Relaxed structures from a DFT study of Ir(acac)3 adsorbed on Ir(111) precovered with 1.2 acac per nm²

They can include metastable forms and reference structures, such as a clean host or a free molecule. Learned potentials proposed many of the starting structures, and made any amorphous part.

A slab (C25H35Ir151O10), relaxed in rev-vdW-DF2 with the first 100 atoms held:
221
Lattice="13.643 0 0 -6.8215 11.8152 0 0 0 35" pbc="T T F"
Ir 1.364 0.788 6
Ir 4.093 0.788 6
Ir 6.821 0.788 6
Ir 9.55 0.788 6
Ir 12.279 0.788 6
Ir 0 3.151 6
Ir 2.729 3.151 6
Ir 5.457 3.151 6
Ir 8.186 3.151 6
Ir 10.914 3.151 6
Ir -1.364 5.514 6
Ir 1.364 5.514 6
Ir 4.093 5.514 6
Ir 6.822 5.514 6
Ir 9.55 5.514 6
Ir -2.729 7.877 6
Ir 0 7.877 6
Ir 2.729 7.877 6
Ir 5.457 7.877 6
Ir 8.186 7.877 6
Ir -4.093 10.24 6
Ir -1.364 10.24 6
Ir 1.364 10.24 6
Ir 4.093 10.24 6
Ir 6.822 10.24 6
Ir 0 0 8.228
Ir 2.729 0 8.228
Ir 5.457 0 8.228
Ir 8.186 0 8.228
Ir 10.914 0 8.228
Ir -1.364 2.363 8.228
Ir 1.364 2.363 8.228
Ir 4.093 2.363 8.228
Ir 6.822 2.363 8.228
Ir 9.55 2.363 8.228
Ir -2.729 4.726 8.228
Ir 0 4.726 8.228
Ir 2.729 4.726 8.228
Ir 5.457 4.726 8.228
Ir 8.186 4.726 8.228
Ir -4.093 7.089 8.228
Ir -1.364 7.089 8.228
Ir 1.364 7.089 8.228
Ir 4.093 7.089 8.228
Ir 6.821 7.089 8.228
Ir -5.457 9.452 8.228
Ir -2.729 9.452 8.228
Ir 0 9.452 8.228
Ir 2.729 9.452 8.228
Ir 5.457 9.452 8.228
Ir 0 1.575 10.456
Ir 2.729 1.575 10.456
Ir 5.457 1.575 10.456
Ir 8.186 1.575 10.456
Ir 10.914 1.575 10.456
Ir -1.364 3.938 10.456
Ir 1.364 3.938 10.456
Ir 4.093 3.938 10.456
Ir 6.822 3.938 10.456
Ir 9.55 3.938 10.456
Ir -2.729 6.301 10.456
Ir 0 6.301 10.456
Ir 2.729 6.301 10.456
Ir 5.457 6.301 10.456
Ir 8.186 6.301 10.456
Ir -4.093 8.665 10.456
Ir -1.364 8.665 10.456
Ir 1.364 8.665 10.456
Ir 4.093 8.665 10.456
Ir 6.821 8.665 10.456
Ir -5.457 11.027 10.456
Ir -2.729 11.027 10.456
Ir 0 11.027 10.456
Ir 2.729 11.027 10.456
Ir 5.457 11.027 10.456
Ir 1.364 0.788 12.684
Ir 4.093 0.788 12.684
Ir 6.821 0.788 12.684
Ir 9.55 0.788 12.684
Ir 12.279 0.788 12.684
Ir 0 3.151 12.684
Ir 2.729 3.151 12.684
Ir 5.457 3.151 12.684
Ir 8.186 3.151 12.684
Ir 10.914 3.151 12.684
Ir -1.364 5.514 12.684
Ir 1.364 5.514 12.684
Ir 4.093 5.514 12.684
Ir 6.822 5.514 12.684
Ir 9.55 5.514 12.684
Ir -2.729 7.877 12.684
Ir 0 7.877 12.684
Ir 2.729 7.877 12.684
Ir 5.457 7.877 12.684
Ir 8.186 7.877 12.684
Ir -4.093 10.24 12.684
Ir -1.364 10.24 12.684
Ir 1.364 10.24 12.684
Ir 4.093 10.24 12.684
Ir 6.822 10.24 12.684
Ir 5.462 0.014 14.915
Ir 8.182 0.013 14.906
Ir 12.287 2.346 14.909
Ir 4.094 2.354 14.938
Ir 6.82 2.369 14.947
Ir 9.541 2.362 14.925
Ir -0.009 4.726 14.884
Ir 2.736 4.71 14.886
Ir 5.461 4.704 14.921
Ir 8.187 4.718 14.907
Ir 10.901 4.723 14.905
Ir -1.389 7.084 14.907
Ir 1.363 7.095 14.871
Ir 4.092 7.086 14.889
Ir 6.832 7.078 14.895
Ir 9.547 7.068 14.913
Ir -5.457 9.457 14.896
Ir -2.731 9.461 14.881
Ir 0.002 9.471 14.885
Ir 2.737 9.479 14.905
Ir 5.466 9.47 14.9
Ir -6.813 11.812 14.91
Ir 4.087 11.807 14.933
Ir 2.721 0.02 14.967
Ir 1.366 2.365 14.961
Ir -0.024 6.327 17.034
Ir 2.746 6.351 17.041
Ir 1.356 8.632 17.044
Ir 5.447 1.537 17.131
Ir -0.016 1.599 17.137
Ir 10.91 1.582 17.06
Ir -1.368 3.937 17.051
Ir 6.777 3.949 17.101
Ir 1.307 4.029 17.126
Ir -2.724 6.327 17.141
Ir 5.423 6.318 17.054
Ir -4.086 8.642 17.056
Ir 6.814 8.614 17.054
Ir -1.356 8.678 17.069
Ir 4.114 8.66 17.067
Ir -2.708 10.989 17.076
Ir 2.762 10.978 17.115
Ir 2.713 1.574 17.166
Ir 8.191 1.565 17.153
Ir 4.039 3.917 17.166
Ir 9.583 3.932 17.152
Ir 8.149 6.275 17.206
Ir -5.41 10.948 17.18
Ir 0.032 10.985 17.184
Ir 5.511 11.08 17.207
C 3.211 3.627 19.139
O 6.952 4.397 19.058
C 2.029 4.564 19.078
C 8.002 5.29 19.134
H 2.456 5.602 19.058
O 2.218 10.766 19.061
C 0.94 11.262 19.123
C 7.888 1.023 19.184
O -0.13 1.104 19.186
O 5.575 1.583 19.225
O 2.8 2.244 19.215
C 9.303 4.415 19.194
C 7.483 10.607 19.208
C 6.291 11.526 19.181
O -2.673 6.127 19.274
H 7.141 9.552 19.256
H -4.27 8.75 19.576
H 8.787 1.249 19.784
C 6.682 1.534 19.823
H 9.069 3.504 19.767
C 10.407 5.131 19.814
H -0.561 6.144 19.875
C 0.949 4.608 20.046
H 4.483 5.124 19.979
H 0.13 9.485 20.018
H 4.776 10.233 20.008
C -4.988 10.741 20.047
H 11.22 0.147 20.136
H 6.854 6.825 20.123
C 4.176 4.095 20.216
H 1.071 6.756 20.204
C 0.16 10.564 20.23
C 5.21 11.224 20.205
H 5.074 3.487 20.258
C 7.77 6.242 20.298
C -4.139 9.537 20.337
H -0.873 10.934 20.301
C 0.371 5.94 20.428
H 8.612 6.93 20.434
H -3.078 9.818 20.38
Ir 1.296 1.753 20.559
O 0.482 3.598 20.663
O -4.622 11.79 20.665
H -2.031 3.911 21.065
H 3.678 4.087 21.199
C 10.872 4.725 21.181
H 7.635 5.655 21.228
H 0.673 10.714 21.2
H 5.627 11.242 21.225
C 6.69 1.883 21.283
H -4.435 9.137 21.324
H 7.022 2.931 21.378
H 0.13 5.93 21.502
H 5.679 1.796 21.703
H -2.28 5.56 21.695
H 7.4 1.25 21.833
H 10.037 4.339 21.782
O -0.141 1.323 21.903
O 2.644 2.278 21.958
C -0.004 1.519 23.165
C 2.393 2.25 23.219
H 11.604 1.963 23.65
H 12.009 0.243 23.729
H 4.054 3.518 23.707
C 1.166 1.934 23.818
C 12.386 1.251 23.957
H 4.33 1.794 24.004
C 3.581 2.598 24.078
H 1.119 2.008 24.903
H 12.552 1.345 25.036
H 3.303 2.725 25.131
